Relaxed surfaces of K2NiTaSe4 (C2/c)

Miller indices refer to the conventional cell with roughly a = 13.2 Å, b = 5.7 Å, c = 13.7 Å, beta = 119.0°. A slab's termination, or an adsorbate's site, needn't be the most stable one. Unless it was free, the lattice is the bulk crystal's, which may come from another functional.

A (001) slab (4 K, 2 Ni, 8 Se and 2 Ta atoms, net moment 2 μB), relaxed in r2SCAN+rVV10:
16
Lattice="5.6915 0 0 2.8458 6.6424 0 0 0 24.9181" pbc="T T F"
K 3.583 1.673 8.004
Se 6.465 3.577 8.09
Se 3.564 6.331 8.099
Ta 5.025 4.962 9.435
Ni 2.153 4.942 9.478
Se 3.619 3.601 10.846
Se 6.431 6.334 10.831
K 0.736 1.606 11.183
K 4.956 5.014 13.735
Se 4.952 0.286 14.087
Se 2.072 3.018 14.072
Ni 3.538 1.677 15.44
Ta 6.358 1.657 15.483
Se 2.128 0.289 16.819
Se 4.918 3.042 16.829
K 7.8 4.947 16.914
